Relaxed point defects in MoZr2Si2 (P4/mbm)

Each is one defect in a periodic cell, named by the atoms that it adds and removes. Nearby atoms may have rearranged, and its site needn't be the most stable one. Unless it was free, the lattice is the bulk crystal's, which may come from another functional.

One Zr vacancy (Mo12Si24Zr23), relaxed in r2SCAN:
59
Lattice="6.7149 6.7149 0 -6.7149 6.7149 0 0 0 11.3891" pbc="T T T"
Mo -0.003 0.004 0
Mo -3.353 3.354 0
Si -4.203 5.869 0.001
Si 4.177 7.535 0.012
Si 0.882 2.563 0.05
Si -0.795 4.239 0.05
Si 2.395 5.753 0.133
Zr -1.191 2.167 1.898
Zr 4.512 5.504 1.898
Zr -2.162 5.569 1.898
Zr -4.503 7.91 1.898
Zr 2.146 7.87 1.898
Zr -1.174 8.898 1.898
Zr 1.19 11.263 1.898
Si 0.882 2.563 3.746
Si -0.795 4.239 3.746
Si 2.395 5.753 3.664
Mo -0.003 0.004 3.797
Mo -3.353 3.354 3.797
Si -4.203 5.869 3.795
Mo -0.011 6.736 3.822
Si 4.177 7.535 3.785
Si -2.498 7.574 3.807
Si 0.86 9.229 3.798
Mo -3.336 10.061 3.822
Si -0.844 10.932 3.798
Zr -1.169 2.188 5.66
Zr 1.178 4.536 5.713
Zr -2.173 5.528 5.686
Zr 4.516 5.535 5.68
Zr -4.545 7.9 5.686
Zr 2.177 7.873 5.68
Zr -1.17 8.902 5.695
Zr 1.18 11.253 5.692
Si 0.84 2.497 7.593
Mo 3.352 3.356 7.593
Si -0.861 4.197 7.593
Si -4.208 5.864 7.593
Si 2.513 5.87 7.593
Mo -0.001 6.709 7.593
Mo 6.714 6.713 7.593
Si -2.505 7.567 7.593
Si 4.221 7.579 7.593
Si 0.863 9.219 7.593
Mo 3.356 10.071 7.593
Si -0.853 10.936 7.593
Zr -1.169 2.188 9.525
Zr 1.178 4.536 9.472
Zr -2.173 5.528 9.499
Zr 4.516 5.535 9.505
Zr -4.545 7.9 9.499
Zr 2.177 7.873 9.505
Zr -1.17 8.902 9.491
Zr 1.18 11.253 9.493
Mo -0.011 6.736 11.364
Si -2.498 7.574 11.378
Si 0.86 9.229 11.388
Mo -3.336 10.061 11.364
Si -0.844 10.932 11.388

One Mo vacancy (Mo11Si24Zr24), relaxed in r2SCAN:
59
Lattice="6.7149 6.7149 0 -6.7149 6.7149 0 0 0 11.3891" pbc="T T T"
Si 0.866 2.543 0
Mo -3.357 3.357 0
Mo 3.357 3.357 0
Si -0.847 4.205 0
Si -4.172 5.849 0
Si 2.51 5.868 0
Mo 0 6.715 0
Si -2.51 7.562 0
Si 4.172 7.581 0
Si 0.847 9.225 0
Si -0.866 10.887 0
Zr -1.172 2.177 1.898
Zr 1.179 4.546 1.885
Zr -2.168 5.536 1.885
Zr 4.537 5.543 1.898
Zr -4.537 7.887 1.898
Zr 2.168 7.894 1.885
Zr -1.179 8.883 1.885
Zr 1.172 11.252 1.898
Si 0.854 2.497 3.798
Mo -3.357 3.357 3.765
Mo 3.357 3.357 3.765
Si -0.853 4.205 3.79
Si -4.218 5.861 3.798
Si 2.51 5.862 3.79
Mo 0 6.715 3.791
Si -2.51 7.568 3.79
Si 4.218 7.569 3.798
Si 0.853 9.225 3.79
Si -0.854 10.933 3.798
Mo 0 0 3.89
Zr -1.176 2.189 5.695
Zr 1.176 4.537 5.695
Zr -2.178 5.539 5.695
Zr 4.526 5.539 5.695
Zr -4.526 7.891 5.695
Zr 2.178 7.891 5.695
Zr -1.176 8.893 5.695
Zr 1.176 11.241 5.695
Mo 0 0 7.499
Si 0.854 2.497 7.591
Mo -3.357 3.357 7.624
Mo 3.357 3.357 7.624
Si -0.853 4.205 7.599
Si -4.218 5.861 7.591
Si 2.51 5.862 7.599
Mo 0 6.715 7.598
Si -2.51 7.568 7.599
Si 4.218 7.569 7.591
Si 0.853 9.225 7.599
Si -0.854 10.933 7.591
Zr -1.172 2.177 9.492
Zr 1.179 4.546 9.504
Zr -2.168 5.536 9.504
Zr 4.537 5.543 9.492
Zr -4.537 7.887 9.492
Zr 2.168 7.894 9.504
Zr -1.179 8.883 9.504
Zr 1.172 11.252 9.492

One Si vacancy (Mo12Si23Zr24), relaxed in r2SCAN:
59
Lattice="6.7149 6.7149 0 -6.7149 6.7149 0 0 0 11.3891" pbc="T T T"
Si 0.866 2.519 0
Mo -3.353 3.364 0
Si -0.838 4.223 0
Si -4.218 5.854 0
Mo -6.708 6.719 0
Mo -0.027 6.721 0
Si 4.159 7.517 0
Si -2.509 7.563 0
Si 0.855 9.201 0
Mo -3.352 10.046 0
Si -0.871 10.927 0
Zr -1.181 2.177 1.861
Zr 1.193 4.551 1.853
Zr -2.183 5.54 1.884
Zr 4.531 5.539 1.886
Zr -4.533 7.889 1.884
Zr 2.181 7.889 1.886
Zr -1.178 8.895 1.889
Zr 1.173 11.245 1.887
Si 0.854 2.513 3.779
Si -0.845 4.212 3.779
Si -4.214 5.859 3.792
Si 2.505 5.862 3.764
Mo 0.001 6.719 3.789
Mo 6.708 6.715 3.772
Si -2.504 7.568 3.797
Si 4.216 7.573 3.794
Si 0.861 9.219 3.79
Mo -3.353 10.073 3.789
Mo 3.357 10.066 3.772
Si -0.853 10.933 3.79
Zr -1.169 2.189 5.695
Zr 1.178 4.536 5.695
Zr -2.174 5.54 5.695
Zr 4.524 5.538 5.695
Zr -4.532 7.898 5.695
Zr 2.181 7.882 5.695
Zr -1.172 8.9 5.695
Zr 1.172 11.245 5.695
Si 0.854 2.513 7.61
Si -0.845 4.212 7.61
Si -4.214 5.859 7.597
Si 2.505 5.862 7.625
Mo 0.001 6.719 7.6
Mo 6.708 6.715 7.617
Si -2.504 7.568 7.592
Si 4.216 7.573 7.596
Si 0.861 9.219 7.599
Mo -3.353 10.073 7.6
Mo 3.357 10.066 7.617
Si -0.853 10.933 7.599
Zr -1.181 2.177 9.528
Zr 1.193 4.551 9.536
Zr -2.183 5.54 9.505
Zr 4.531 5.539 9.503
Zr -4.533 7.889 9.505
Zr 2.181 7.889 9.503
Zr -1.178 8.895 9.5
Zr 1.173 11.245 9.502
